Relaxed point defects in Bi3NbO7 (C2221)

Each is one defect in a periodic cell, named by the atoms that it adds and removes. Nearby atoms may have rearranged, and its site needn't be the most stable one. Unless it was free, the lattice is the bulk crystal's, which may come from another functional.

Ir in place of one Nb atom (Bi18IrNb5O42, charge -2), loosely relaxed in r2SCAN:
66
Lattice="3.9405 -5.4571 -7.6116 3.9405 5.4571 -7.6116 7.8811 0 7.6116" pbc="T T T"
Bi 7.465 -0.093 -11.4
O 7.808 -1.543 -9.751
Bi 5.784 -2.646 -9.455
O 11.79 -0.688 -9.469
O 7.849 1.48 -9.509
Bi 6.03 2.784 -9.55
O 5.325 1.395 -7.98
O 6.298 -4.184 -7.859
O 10.158 1.27 -7.876
Nb 3.966 0.006 -7.573
Nb 11.842 -0.029 -7.619
Bi 8.207 0.079 -7.561
O 5.394 -1.379 -7.255
O 10.21 -1.274 -7.264
O 6.281 4.18 -7.322
O 13.169 -1.36 -7.19
O 7.905 1.599 -6.016
O 4.006 -3.943 -5.908
Bi 5.839 2.627 -5.773
Bi 6.027 -2.796 -5.715
Bi 9.718 -2.823 -5.746
O 7.858 -1.373 -5.668
O 3.947 0.602 -5.691
O 11.778 0.622 -5.688
Bi 10.005 2.705 -5.668
O 3.922 3.91 -5.68
O 2.727 -1.507 -4.205
O 10.575 -1.477 -4.169
O 5.561 -1.264 -4.086
O 13.431 -1.299 -4.102
O 6.667 3.909 -4.131
O 9.549 4.186 -4.036
Nb 7.843 -5.431 -3.833
Bi 7.474 -0.056 -3.787
Nb 11.768 0.002 -3.799
Nb 3.874 -0.031 -3.718
O 13.425 1.222 -3.486
O 5.524 1.269 -3.482
O 9.466 -4.21 -3.428
O 6.557 -4.089 -3.365
O 2.543 1.372 -3.447
O 10.503 1.395 -3.376
O 7.78 -1.454 -2.132
O 11.811 4.002 -2.082
Bi 6.028 2.82 -1.967
Bi 9.946 -2.569 -1.888
O 3.926 -0.6 -1.891
O 11.837 -0.633 -1.892
O 7.864 1.551 -1.871
O 11.741 -3.942 -1.795
Bi 5.763 -2.647 -1.848
Bi 9.74 2.787 -1.809
O 9.027 -3.944 -0.381
O 5.576 1.271 -0.271
O 10.383 1.368 -0.251
Ir 3.967 -0.017 0.029
Bi 7.543 0.096 0.035
Bi 0.411 0.032 0.054
O 10.405 -1.416 0.259
O 5.62 -1.252 0.34
O 7.767 1.591 1.68
Bi 9.768 -2.802 1.806
O 3.935 0.536 1.949
Bi 9.967 2.571 1.913
O 7.926 -1.478 1.97
Bi 7.497 -0.019 3.928

Ir in place of one Nb atom (Bi18IrNb5O42, atomic moments summing to 1.9 μB), relaxed in r2SCAN:
66
Lattice="3.9405 -5.4571 -7.6116 3.9405 5.4571 -7.6116 7.8811 0 7.6116" pbc="T T T"
Bi 7.48 0.045 -11.49
Nb 11.772 -0.01 -11.434
O 11.778 -0.617 -9.56
O 7.903 1.356 -9.634
Bi 6.048 2.746 -9.541
Bi 5.839 -2.614 -9.445
O 7.905 -1.624 -9.244
O 5.405 1.351 -7.958
O 10.194 1.262 -7.937
Bi 8.196 -0.075 -7.665
Nb 3.972 -0.007 -7.619
Nb 11.83 0.013 -7.628
O 10.16 -1.283 -7.359
O 5.351 -1.41 -7.283
O 6.384 4.191 -7.334
O 3.878 3.9 -5.896
Bi 5.802 2.607 -5.771
Bi 6.012 -2.796 -5.682
Bi 9.696 -2.807 -5.741
O 7.833 -1.469 -5.721
O 3.964 0.594 -5.701
O 11.781 0.636 -5.745
Bi 9.966 2.642 -5.633
O 3.92 -3.947 -5.461
O 7.839 1.517 -5.506
O 2.615 -1.388 -4.183
O 10.427 -1.36 -4.203
O 13.36 -1.281 -4.171
O 6.506 4.112 -4.233
O 9.462 4.219 -4.153
O 5.541 -1.28 -4.099
Bi 7.519 0.043 -3.854
Nb 3.892 -0.006 -3.804
Nb 11.766 -0.026 -3.84
O 9.498 -4.175 -3.531
O 6.703 -3.935 -3.473
O 5.584 1.264 -3.542
O 13.442 1.251 -3.534
O 10.592 1.509 -3.473
O 2.723 1.461 -3.406
Bi 6.044 2.806 -1.952
O 11.795 -3.922 -1.926
Bi 5.792 -2.658 -1.885
Bi 9.959 -2.605 -1.883
O 3.98 -0.608 -1.852
O 11.813 -0.583 -1.932
O 7.919 1.497 -1.928
Bi 9.774 2.764 -1.809
O 7.756 -1.541 -1.677
O 11.918 3.92 -1.665
O 9.189 -4.076 -0.405
O 2.416 1.248 -0.335
O 5.532 1.256 -0.347
O 10.391 1.364 -0.269
Bi 0.416 -0.083 -0.044
Bi 7.581 -0.063 -0.016
Ir 3.984 0.014 -0.019
O 10.422 -1.417 0.251
O 5.522 -1.237 0.309
O 9.04 3.956 0.37
Bi 9.748 -2.772 1.835
O 3.963 0.637 1.805
O 7.856 -1.509 1.859
Bi 9.932 2.597 1.886
O 7.758 1.5 2.107
Bi 7.475 0.105 3.808

Ir in place of one Nb atom (Bi18IrNb5O42, charge +2, atomic moments summing to 1.9 μB), loosely relaxed in r2SCAN:
66
Lattice="3.9405 -5.4571 -7.6116 3.9405 5.4571 -7.6116 7.8811 0 7.6116" pbc="T T T"
Bi 7.527 -0.026 -11.385
O 7.856 -1.386 -9.562
O 7.95 1.692 -9.619
Bi 5.981 2.858 -9.607
O 11.786 -0.653 -9.506
Bi 5.819 -2.621 -9.418
O 5.199 1.462 -7.998
O 6.318 -4.228 -7.853
O 10.192 1.342 -7.905
Nb 4.003 -0.008 -7.642
Nb 11.868 0.016 -7.634
Bi 8.265 -0.032 -7.545
O 10.173 -1.25 -7.315
O 6.411 4.146 -7.338
O 5.275 -1.399 -7.2
O 13.138 -1.373 -7.201
O 3.95 -3.975 -5.923
Bi 9.752 -2.856 -5.789
O 7.867 -1.486 -5.769
O 3.955 0.621 -5.677
O 11.791 0.64 -5.712
Bi 5.837 2.624 -5.742
O 3.962 3.955 -5.685
Bi 6.025 -2.823 -5.629
O 7.896 1.416 -5.621
Bi 9.973 2.634 -5.616
O 2.689 -1.457 -4.174
O 10.609 -1.486 -4.222
O 13.471 -1.26 -4.06
O 6.579 3.977 -4.118
O 9.492 4.192 -4.071
O 5.561 -1.325 -3.968
Nb 7.783 -5.402 -3.808
Nb 3.898 0.004 -3.84
Bi 7.52 -0.009 -3.81
Nb 11.778 -0.003 -3.829
O 5.604 1.255 -3.566
O 9.423 -4.169 -3.497
O 13.452 1.247 -3.493
O 6.504 -4.039 -3.382
O 10.505 1.413 -3.437
O 2.693 1.371 -3.297
O 11.816 3.985 -2.155
Bi 9.918 -2.646 -1.952
Bi 6.036 2.817 -2.008
O 7.669 -1.703 -1.944
O 4.053 -0.734 -1.851
O 11.805 -0.622 -1.896
O 7.874 1.524 -1.925
Bi 5.744 -2.551 -1.787
Bi 9.739 2.807 -1.847
O 11.76 -3.869 -1.717
O 9.165 -4.02 -0.379
O 5.224 1.322 -0.325
O 10.205 1.281 -0.24
Ir 3.955 -0.066 -0.023
Bi 0.382 0.077 0.029
Bi 8.247 0.057 0.067
O 5.309 -1.443 0.239
O 10.232 -1.263 0.329
O 7.864 1.534 1.652
Bi 9.76 -2.81 1.83
O 3.884 0.547 1.892
Bi 9.975 2.681 1.935
O 7.879 -1.461 1.98
Bi 7.47 -0.071 3.808

Ir in place of one Nb atom (Bi18IrNb5O42, charge +4), loosely relaxed in r2SCAN:
66
Lattice="3.9405 -5.4571 -7.6116 3.9405 5.4571 -7.6116 7.8811 0 7.6116" pbc="T T T"
Bi 7.493 0.004 -11.374
Nb 11.753 0.025 -11.36
O 7.806 -1.396 -9.588
O 7.938 1.586 -9.643
Bi 6.037 2.793 -9.594
Bi 5.826 -2.605 -9.479
O 11.792 -0.652 -9.542
O 5.286 1.402 -7.982
O 10.143 1.286 -7.901
Nb 3.999 -0.012 -7.647
Bi 8.228 -0.019 -7.598
Nb 11.811 0.012 -7.593
O 10.123 -1.29 -7.36
O 6.477 4.185 -7.338
O 5.243 -1.417 -7.197
O 3.939 -4.11 -6.059
O 3.897 3.979 -6.118
Bi 9.705 -2.898 -5.822
Bi 5.847 2.591 -5.772
O 7.887 -1.585 -5.746
O 3.944 0.609 -5.69
O 11.83 0.646 -5.727
O 7.823 1.456 -5.679
Bi 6.008 -2.812 -5.625
Bi 9.954 2.683 -5.639
O 10.524 -1.445 -4.298
O 6.565 4.115 -4.263
O 2.756 -1.51 -4.181
O 13.466 -1.304 -4.059
O 9.512 4.251 -4.113
O 5.604 -1.312 -3.979
Nb 3.905 -0.002 -3.848
Bi 7.542 0.01 -3.8
Nb 11.755 -0.038 -3.836
O 9.508 -4.119 -3.622
O 5.607 1.263 -3.571
O 13.468 1.23 -3.504
O 6.639 -3.95 -3.375
O 10.574 1.436 -3.432
O 2.669 1.346 -3.324
Bi 6.031 2.789 -1.965
Bi 9.93 -2.664 -1.914
O 11.814 -0.64 -1.915
O 7.887 1.519 -1.93
Bi 5.797 -2.55 -1.795
O 7.803 -1.585 -1.84
O 4.041 -0.652 -1.803
Bi 9.754 2.794 -1.797
O 11.791 -3.995 -1.572
O 11.825 4.1 -1.634
O 9.083 -4.033 -0.423
O 2.492 1.242 -0.273
O 5.39 1.366 -0.29
O 10.207 1.29 -0.228
Bi 0.537 -0.003 -0.029
Ir 4.01 0.005 0.001
Bi 8.174 -0.025 0.022
O 10.184 -1.285 0.244
O 5.464 -1.287 0.284
O 9.017 3.955 0.375
Bi 9.769 -2.824 1.797
O 3.996 0.664 1.812
O 7.766 1.466 1.92
Bi 9.946 2.672 1.867
O 7.911 -1.495 1.982
Bi 7.474 0.015 3.752

Ir in place of one Nb atom (Bi18IrNb5O42, charge -4), loosely relaxed in r2SCAN:
66
Lattice="3.9405 -5.4571 -7.6116 3.9405 5.4571 -7.6116 7.8811 0 7.6116" pbc="T T T"
Bi 7.397 0.005 -11.419
O 7.797 -1.336 -9.638
O 11.902 -0.57 -9.536
O 7.886 1.456 -9.522
Bi 6.022 2.872 -9.456
Bi 5.811 -2.697 -9.398
O 5.477 1.315 -8.012
O 10.225 1.216 -7.935
O 5.94 -4.122 -7.774
Bi 8.143 0.001 -7.668
Nb 11.89 -0.015 -7.66
Nb 4.028 0.004 -7.577
O 5.919 4.109 -7.503
O 10.244 -1.237 -7.364
O 5.539 -1.306 -7.261
Bi 9.721 -2.792 -5.859
Bi 6.026 -2.887 -5.799
Bi 5.79 2.686 -5.839
O 3.946 -3.862 -5.676
O 4.009 0.646 -5.699
O 11.76 0.581 -5.691
O 7.823 1.283 -5.689
Bi 9.905 2.555 -5.663
O 7.932 -1.479 -5.633
O 3.922 3.918 -5.565
O 6.713 4.057 -4.366
O 5.601 -1.219 -4.237
O 2.689 -1.384 -4.141
O 10.452 -1.434 -4.107
O 13.358 -1.299 -4.129
O 9.569 4.106 -4.021
Bi 7.495 -0.06 -3.93
Nb 11.733 -0.017 -3.795
Nb 3.984 0.008 -3.729
O 5.616 1.361 -3.589
O 6.643 -4.084 -3.519
O 13.34 1.263 -3.458
O 9.557 -4.194 -3.438
O 2.685 1.436 -3.413
O 10.423 1.333 -3.334
O 11.825 -3.998 -2.015
Bi 5.941 2.914 -1.996
O 11.825 3.98 -1.987
Bi 9.95 -2.57 -1.911
O 11.847 -0.665 -1.875
O 4.387 -0.437 -1.915
Bi 5.777 -2.689 -1.814
O 7.861 -1.608 -1.828
Bi 9.726 2.792 -1.802
O 7.76 1.637 -1.682
O 4.784 2.032 -0.393
O 9.215 -4.007 -0.297
O 10.526 1.415 -0.275
Bi 0.293 0.007 -0.025
Ir 4.898 0.018 -0.036
Bi 7.612 -0.005 -0.02
O 4.877 -2.005 0.302
O 10.55 -1.435 0.346
O 9.185 4.017 0.412
O 7.767 -1.584 1.745
Bi 9.767 -2.772 1.863
O 4.444 0.498 1.864
O 7.868 1.496 1.887
Bi 9.959 2.541 1.96
Nb 3.986 0.021 3.674
Bi 7.495 0.009 3.839

Ir in place of one Nb atom (Bi18IrNb5O42, charge -3, atomic moments summing to 0.9 μB), loosely relaxed in r2SCAN:
66
Lattice="3.9405 -5.4571 -7.6116 3.9405 5.4571 -7.6116 7.8811 0 7.6116" pbc="T T T"
Bi 7.407 -0.006 -11.422
O 7.815 -1.376 -9.603
O 11.883 -0.587 -9.53
O 7.887 1.462 -9.522
Bi 6.024 2.872 -9.464
Bi 5.789 -2.673 -9.413
O 5.444 1.333 -8.014
O 10.212 1.23 -7.925
O 5.996 -4.106 -7.794
Bi 8.157 -0.001 -7.668
Nb 11.88 -0.016 -7.654
Nb 4.015 0.008 -7.577
O 5.984 4.114 -7.492
O 10.227 -1.246 -7.366
O 5.497 -1.317 -7.257
Bi 6.021 -2.876 -5.793
Bi 9.742 -2.769 -5.802
Bi 5.784 2.672 -5.843
O 3.938 -3.881 -5.675
O 7.918 -1.48 -5.653
O 11.746 0.586 -5.692
O 4 0.659 -5.704
O 7.837 1.316 -5.694
Bi 9.934 2.543 -5.631
O 3.916 3.916 -5.59
O 6.712 4.038 -4.341
O 2.673 -1.374 -4.165
O 5.594 -1.22 -4.233
O 10.451 -1.414 -4.097
O 13.364 -1.294 -4.13
O 9.575 4.113 -4.016
Bi 7.486 -0.048 -3.938
Nb 11.751 -0.002 -3.787
Nb 3.966 0.007 -3.744
O 5.617 1.346 -3.581
O 6.645 -4.092 -3.509
O 13.365 1.256 -3.472
O 9.554 -4.194 -3.443
O 2.694 1.444 -3.407
O 10.455 1.375 -3.351
O 11.82 -3.998 -1.999
Bi 5.981 2.916 -2.029
O 11.819 3.982 -1.973
Bi 5.798 -2.711 -1.858
Bi 9.947 -2.573 -1.904
O 11.837 -0.654 -1.877
O 4.318 -0.502 -1.933
O 7.863 -1.574 -1.805
Bi 9.73 2.802 -1.788
O 7.77 1.606 -1.687
O 4.918 1.923 -0.375
O 9.198 -4.009 -0.306
O 10.476 1.394 -0.268
Bi 0.337 0.009 -0.024
Ir 4.741 0.001 -0.039
Bi 7.649 -0.008 -0.016
O 4.959 -1.921 0.303
O 10.503 -1.415 0.334
O 9.174 4.018 0.415
O 7.768 -1.569 1.735
O 7.857 1.472 1.845
Bi 9.766 -2.781 1.854
O 4.402 0.52 1.876
Bi 9.959 2.551 1.957
Nb 3.99 0.011 3.683
Bi 7.499 0.008 3.852

Ir in place of one Nb atom (Bi18IrNb5O42, charge -1, atomic moments summing to 0.9 μB), loosely relaxed in r2SCAN:
66
Lattice="3.9405 -5.4571 -7.6116 3.9405 5.4571 -7.6116 7.8811 0 7.6116" pbc="T T T"
Bi 7.477 -0.062 -11.422
O 7.838 -1.503 -9.666
Bi 6.024 2.787 -9.554
Bi 5.804 -2.614 -9.461
O 11.772 -0.657 -9.492
O 7.863 1.483 -9.543
O 5.346 1.387 -7.967
O 10.156 1.272 -7.874
Nb 3.973 0.006 -7.587
Bi 8.193 0.045 -7.57
Nb 11.83 -0.013 -7.622
O 5.392 -1.38 -7.262
O 10.179 -1.263 -7.29
O 6.31 4.16 -7.344
O 13.109 -1.402 -7.199
O 3.982 -3.95 -5.851
O 7.902 1.538 -5.877
Bi 5.829 2.626 -5.772
Bi 6.021 -2.789 -5.695
Bi 9.706 -2.816 -5.749
O 7.85 -1.411 -5.682
O 3.952 0.582 -5.681
O 11.775 0.624 -5.699
O 3.917 3.927 -5.735
Bi 9.993 2.663 -5.644
O 2.704 -1.484 -4.18
O 10.555 -1.451 -4.164
O 5.559 -1.291 -4.067
O 13.43 -1.316 -4.079
O 6.638 3.936 -4.138
O 9.522 4.197 -4.065
Nb 7.844 -5.443 -3.825
Bi 7.491 -0.041 -3.79
Nb 11.773 0.003 -3.808
Nb 3.88 -0.017 -3.747
O 9.473 -4.208 -3.454
O 13.438 1.219 -3.511
O 5.555 1.263 -3.515
O 6.581 -4.055 -3.408
O 2.595 1.373 -3.403
O 10.513 1.426 -3.414
O 7.788 -1.461 -2.039
Bi 6.021 2.824 -1.982
O 11.801 4.008 -2.013
Bi 5.775 -2.656 -1.86
Bi 9.936 -2.568 -1.894
O 3.972 -0.606 -1.861
O 11.836 -0.615 -1.895
O 7.868 1.523 -1.875
O 11.775 -3.927 -1.825
Bi 9.752 2.787 -1.809
O 9.062 -3.973 -0.382
O 2.418 1.239 -0.273
O 5.556 1.28 -0.273
O 10.39 1.382 -0.25
Bi 0.413 0.011 0.037
Ir 3.971 -0.017 0.017
Bi 7.556 0.07 0.023
O 10.403 -1.401 0.258
O 5.53 -1.238 0.344
Bi 9.76 -2.788 1.805
O 7.785 1.559 1.753
O 7.895 -1.475 1.94
O 3.92 0.55 1.909
Bi 9.942 2.574 1.901
Bi 7.491 -0.004 3.905

Ir in place of one Nb atom (Bi18IrNb5O42, charge +1, atomic moments summing to 0.9 μB), loosely relaxed in r2SCAN:
66
Lattice="3.9405 -5.4571 -7.6116 3.9405 5.4571 -7.6116 7.8811 0 7.6116" pbc="T T T"
Nb 11.745 0.003 -11.384
Bi 7.493 -0.023 -11.326
O 7.837 -1.502 -9.733
Bi 6.008 2.807 -9.576
Bi 5.799 -2.652 -9.481
O 11.792 -0.656 -9.506
O 7.838 1.468 -9.518
O 5.159 1.485 -7.975
O 10.174 1.263 -7.878
Nb 3.99 -0.022 -7.614
Nb 11.854 -0.009 -7.597
Bi 8.256 0.024 -7.548
O 10.213 -1.293 -7.3
O 6.427 4.146 -7.302
O 5.315 -1.366 -7.2
O 13.164 -1.375 -7.214
O 3.985 -3.931 -6.023
O 7.894 1.502 -5.902
Bi 9.744 -2.885 -5.803
O 3.958 3.931 -5.788
Bi 6.041 -2.808 -5.658
O 7.891 -1.502 -5.67
O 3.927 0.609 -5.669
O 11.81 0.616 -5.694
Bi 5.827 2.591 -5.749
Bi 9.962 2.693 -5.658
O 2.739 -1.519 -4.165
O 10.582 -1.496 -4.203
O 6.62 3.969 -4.168
O 9.507 4.179 -4.062
O 5.569 -1.288 -4.046
O 13.444 -1.297 -4.036
Bi 7.517 -0.075 -3.764
Nb 3.888 -0.009 -3.806
Nb 11.749 -0.018 -3.809
O 9.452 -4.203 -3.493
O 13.408 1.246 -3.474
O 5.546 1.254 -3.517
O 6.537 -4.066 -3.416
O 2.594 1.355 -3.378
O 10.462 1.364 -3.415
O 7.806 -1.554 -2.099
O 11.791 3.947 -2.119
Bi 9.936 -2.651 -1.963
Bi 6.009 2.785 -1.968
O 11.816 -0.642 -1.879
O 7.849 1.486 -1.865
O 11.791 -3.973 -1.79
Bi 5.768 -2.614 -1.821
O 3.961 -0.625 -1.832
Bi 9.726 2.781 -1.84
O 9.072 -3.981 -0.391
O 2.414 1.233 -0.251
O 5.218 1.413 -0.304
O 10.19 1.262 -0.243
Bi 0.412 0.029 0.038
Ir 3.949 -0.019 0.019
Bi 8.223 0.043 0.052
O 5.378 -1.31 0.324
O 10.242 -1.282 0.32
O 7.858 1.531 1.638
Bi 9.762 -2.832 1.827
O 3.925 0.579 1.88
Bi 9.98 2.664 1.935
O 7.917 -1.499 1.975
Bi 7.496 -0.067 3.86

Ir in place of one Nb atom (Bi18IrNb5O42, charge +3, atomic moments summing to 1 μB), loosely relaxed in r2SCAN:
66
Lattice="3.9405 -5.4571 -7.6116 3.9405 5.4571 -7.6116 7.8811 0 7.6116" pbc="T T T"
Bi 7.502 -0.044 -11.391
Nb 11.744 0.025 -11.368
O 7.874 -1.476 -9.657
O 7.923 1.568 -9.563
Bi 5.979 2.818 -9.608
Bi 5.833 -2.634 -9.458
O 11.804 -0.641 -9.527
O 5.183 1.45 -8
O 10.171 1.296 -7.89
Nb 3.991 -0.026 -7.625
Bi 8.281 0.006 -7.561
Nb 11.873 -0.005 -7.589
O 10.185 -1.303 -7.329
O 6.437 4.149 -7.345
O 5.276 -1.393 -7.191
O 3.966 -4.003 -5.949
Bi 9.7 -2.915 -5.827
Bi 5.837 2.602 -5.783
O 3.911 3.882 -5.754
O 7.936 -1.604 -5.719
O 3.933 0.606 -5.681
O 11.811 0.632 -5.717
O 7.886 1.39 -5.722
Bi 5.999 -2.849 -5.635
Bi 9.973 2.63 -5.605
O 10.568 -1.498 -4.287
O 2.72 -1.497 -4.179
O 6.59 4.067 -4.24
O 9.495 4.204 -4.072
O 5.577 -1.324 -3.983
O 13.453 -1.312 -4.046
Nb 3.896 -0.013 -3.829
Bi 7.511 -0.015 -3.768
Nb 11.756 -0.049 -3.822
O 9.465 -4.124 -3.632
O 5.591 1.257 -3.561
O 13.43 1.216 -3.5
O 10.49 1.386 -3.458
O 6.564 -4.006 -3.374
O 2.655 1.341 -3.321
O 11.793 3.946 -2.098
Bi 9.949 -2.67 -1.974
Bi 6.01 2.805 -1.986
O 7.697 -1.572 -1.886
O 11.793 -0.644 -1.908
O 7.862 1.439 -1.912
Bi 5.744 -2.577 -1.797
O 4.028 -0.672 -1.831
Bi 9.753 2.776 -1.844
O 11.769 -3.926 -1.741
O 9.132 -4.041 -0.423
O 5.243 1.416 -0.286
O 2.419 1.227 -0.246
O 10.185 1.265 -0.248
Bi 0.396 0.039 0.001
Ir 3.973 -0.019 0.009
Bi 8.216 0.013 -0.003
O 5.333 -1.341 0.294
O 10.213 -1.291 0.275
O 9.2 4.058 0.395
O 7.695 1.54 1.689
Bi 9.773 -2.83 1.818
O 3.987 0.658 1.848
Bi 9.963 2.653 1.933
O 7.89 -1.516 1.997
Bi 7.497 -0.091 3.799
